Relaxed structures: In0.75Al0.25As0.75P0.25/In0.375Al0.625As on InP(110)

Each layer is strained to the substrate's lattice, and an alloy is one quasirandom cell.

A superlattice of the two layers (Al28As56In36P8), relaxed in r2SCAN:
128
Lattice="8.3226 0 0 0 11.77 0 0 0 33.1754" pbc="T T T"
As 6.245 4.28 0.923
As 2.082 10.225 0.943
In 4.184 5.899 0.981
P 6.24 10.201 0.953
In 8.268 11.728 0.994
As 2.079 4.373 1.084
In 8.3 5.909 1.085
In 4.214 11.731 1.06
As 4.175 7.36 3.14
In 6.261 8.891 3.14
In 2.062 2.9 3.229
In 6.264 2.919 3.19
In 2.062 8.862 3.194
As 0 1.299 3.257
As 4.165 1.349 3.314
As 8.308 7.283 3.325
As 1.982 4.487 5.306
As 6.34 4.517 5.287
In 4.149 5.944 5.319
As 6.231 10.422 5.274
Al 0.016 11.695 5.291
Al 0.013 5.947 5.381
As 2.092 10.33 5.396
Al 4.148 11.749 5.362
As 8.315 1.336 7.274
P 4.17 1.351 7.295
In 2.11 2.843 7.327
In 6.214 2.868 7.313
P 0.094 7.374 7.294
Al 2.069 8.759 7.332
In 6.258 8.804 7.347
P 4.068 7.456 7.361
In 0.019 5.91 9.418
In 4.144 5.927 9.408
As 2.076 10.136 9.374
In 4.178 11.706 9.447
As 2.091 4.334 9.457
As 6.234 4.361 9.459
P 6.243 10.227 9.453
In 8.303 11.678 9.458
In 2.071 2.899 11.628
As 4.173 7.35 11.591
In 6.261 8.878 11.596
As 0.005 1.312 11.679
As 4.161 1.335 11.722
In 6.257 2.924 11.668
As 8.314 7.26 11.689
In 2.065 8.847 11.659
As 1.986 4.467 13.711
As 6.237 10.438 13.703
Al 0.02 11.71 13.715
As 6.339 4.494 13.786
Al 0.019 5.936 13.764
In 4.148 5.923 13.757
As 2.093 10.346 13.834
Al 4.149 11.754 13.795
P 0.105 7.409 15.644
As -0.001 1.333 15.706
In 2.127 2.833 15.744
P 4.166 1.282 15.798
In 6.201 2.845 15.82
P 4.069 7.458 15.779
Al 2.087 8.796 15.781
In 6.252 8.804 15.75
As 2.089 4.408 17.812
In 8.321 5.961 17.762
As 2.192 10.199 17.847
Al 4.159 11.722 17.796
In 4.161 5.98 17.862
As 6.132 10.263 17.933
In 0.008 11.684 17.896
As 6.233 4.364 17.967
As 8.318 7.587 19.837
As 4.256 1.358 19.855
In 2.118 2.901 19.925
Al 2.114 8.896 19.943
As 8.225 1.487 20.005
Al 6.2 2.914 19.958
As 4.168 7.483 20.024
Al 6.211 8.889 19.954
As 2.182 4.563 21.931
In 8.274 5.949 21.897
Al 4.19 5.954 21.948
As 2.077 10.385 21.937
Al 4.192 11.737 21.912
Al 8.289 11.752 21.939
As 6.12 4.381 21.962
As 6.244 10.331 21.954
As 8.222 1.479 23.876
In 2.111 2.901 23.941
As 4.173 7.483 23.877
Al 2.109 8.902 23.941
As 4.26 1.366 23.956
Al 6.207 2.905 23.958
As 8.313 7.585 23.955
Al 6.215 8.892 23.958
As 6.236 4.273 26.018
As 2.074 4.445 26.027
In 4.196 5.952 26.025
In 8.276 5.956 26.015
As 6.13 10.224 26.028
As 2.188 10.272 26.009
Al 4.19 11.732 25.999
In 8.293 11.733 26.024
As 4.262 1.362 28.04
In 2.115 2.903 28.116
Al 6.207 2.905 28.078
As 8.315 7.599 28.064
Al 2.111 8.907 28.081
Al 6.214 8.895 28.101
As 8.223 1.477 28.176
As 4.172 7.489 28.167
As 6.127 4.406 30.059
As 2.182 4.582 30.118
Al 4.195 5.973 30.104
In 8.275 5.963 30.116
As 6.244 10.319 30.122
As 2.079 10.373 30.092
Al 4.195 11.729 30.078
Al 8.289 11.739 30.107
As 4.268 1.439 32.045
As 8.216 1.484 32.032
Al 6.221 2.929 32.047
As 4.18 7.486 32.05
In 2.098 2.91 32.117
Al 2.097 8.866 32.08
As 8.311 7.557 32.203
Al 6.23 8.898 32.155
